Relaxed surfaces of Cs4TeO5 (I4)

Miller indices refer to the conventional cell with roughly a = 8.8 Å, c = 6.1 Å. A slab's termination, or an adsorbate's site, needn't be the most stable one. Unless it was free, the lattice is the bulk crystal's, which may come from another functional.

A (101) slab (12 Cs, 15 O and 3 Te atoms), relaxed in r2SCAN with the first 10 atoms held:
30
Lattice="6.9574 0 0 1.3367 6.8278 0 0 0 30.4602" pbc="T T F"
Cs 6.975 3.442 13.211
O 0.715 0.589 13.535
Cs 3.381 1.663 14.222
O 6.507 6.163 14.357
O 1.812 4.914 15.014
Te 8.194 6.745 15.067
O 5.962 1.485 15.721
Cs 4.539 4.857 16.238
O 1.266 0.236 16.378
Cs 0.945 3.078 17.249
Cs 3.018 6.116 8.126
O 3.21 3.289 8.52
Cs 6.134 3.206 8.976
O 3.626 0.792 9.609
O 1.093 1.381 10.107
Te 2.695 2.407 10.084
O 1.661 3.945 10.655
Cs 5.83 0.012 11.222
O 3.926 2.669 11.512
Cs 3.643 5.601 11.927
Cs 4.359 1.159 18.086
O 6.143 5.129 18.677
O 3.837 3.756 19.25
Cs 2.057 6.234 19.283
Te 5.421 4.318 20.204
O 5.923 2.511 20.487
O 6.963 4.912 21.206
O 4.312 5.371 21.321
Cs 2.026 3.146 21.515
Cs 4.918 0.429 22.351

A (110) slab (12 Cs, 15 O and 3 Te atoms), relaxed in r2SCAN:
30
Lattice="6.0991 0 0 3.0495 6.2535 0 0 0 33.8525" pbc="T T F"
Cs 6.533 1.606 8.394
O 4.225 0.597 9.309
Cs 3.316 3.779 9.535
O 6.338 4.362 9.937
O 4.427 6.227 10.555
Te 6.296 6.116 10.741
O 3.278 1.594 11.61
Cs 6.346 2.284 12.029
O 6.856 5.325 12.388
Cs 3.561 4.914 13.184
Cs 3.386 1.149 14.499
O 6.468 0.808 15.181
Cs 6.717 3.72 15.636
O 4.033 4.653 16.18
Te 0.276 0 16.926
O 4.511 0 16.926
O 0.984 1.601 17.673
Cs 3.668 2.534 18.216
O 3.418 5.446 18.672
Cs 6.436 5.104 19.353
Cs 6.611 1.339 20.668
O 3.806 0.929 21.465
Cs 3.296 3.969 21.823
O 6.328 4.66 22.242
Te 3.246 0.138 23.111
O 1.378 0.027 23.298
O 3.288 1.891 23.916
Cs 6.365 2.474 24.317
O 7.274 5.656 24.544
Cs 3.483 4.648 25.458

A (112) slab (16 Cs, 20 O and 4 Te atoms), relaxed in r2SCAN with the first 16 atoms held:
40
Lattice="6.9574 0 0 0 12.5069 0 0 0 28.1064" pbc="T T F"
Cs 4.302 2.483 12.23
O 3.834 5.435 12.187
Te 5.52 6.253 12.604
O 4.625 7.952 12.573
O 6.096 4.555 13.29
Cs 6.565 10.024 13.334
O 4.999 0 13.672
O 6.887 7.072 13.676
Cs 0.708 1.259 13.87
Cs 1.865 4.994 14.434
O 2.498 11.689 14.928
Cs 2.965 8.736 14.971
Te 4.184 0 15.345
O 3.288 1.698 15.314
O 4.759 10.809 16.031
Cs 5.229 3.771 16.075
Cs 3.894 0.777 8.018
O 1.12 0.175 8.396
O 5.618 11.417 9.166
Cs 5.944 8.732 9.289
Te 0.149 12.363 9.93
O 5.874 1.279 10.262
Cs 0.628 3.545 10.343
O 0.653 10.701 10.755
O 6.379 6.266 10.953
O 1.39 0.77 11.109
Cs 2.096 7.469 11.204
Cs 3.485 11.334 11.383
O 3.616 6.294 16.385
O 5.472 0.805 16.519
Cs 6.416 7.494 16.523
Cs 0.409 11.418 17.01
O 1.371 5.254 17.653
Cs 2.224 2.581 17.985
Te 2.938 6.293 18.122
O 1.795 7.772 18.471
O 4.42 7.356 18.76
Cs 3.686 9.925 18.777
O 3.631 4.808 19.059
Cs 6.392 5.76 19.894

A (100) slab (12 Cs, 15 O and 3 Te atoms), relaxed in r2SCAN:
30
Lattice="6.0991 0 0 0 8.8437 0 0 0 28.7824" pbc="T T F"
Cs 3.145 1.448 8.056
Cs 5.916 6.048 8.136
O 1.539 8.097 8.716
O 0.653 1.693 9.446
O 4.712 8.618 9.543
Te 0.391 8.756 10.086
O 0.327 6.917 10.736
Cs 3.324 6.381 10.989
Cs 0.522 3.686 11.575
O 0.652 0.514 11.861
Cs 3.555 1.081 12.402
O 3.979 3.968 12.697
Cs 0.269 6.992 13.72
O 3.335 6.283 13.9
O 1.386 4.422 14.391
Te 3.253 4.422 14.391
O 3.335 2.561 14.883
Cs 0.269 1.852 15.062
O 3.979 4.876 16.085
Cs 3.555 7.762 16.381
O 0.652 8.329 16.922
Cs 0.522 5.158 17.207
Cs 3.324 2.463 17.793
O 0.327 1.927 18.046
Te 0.391 0.088 18.696
O 4.712 0.226 19.239
O 0.653 7.151 19.337
O 1.539 0.747 20.066
Cs 5.916 2.795 20.646
Cs 3.145 7.396 20.726
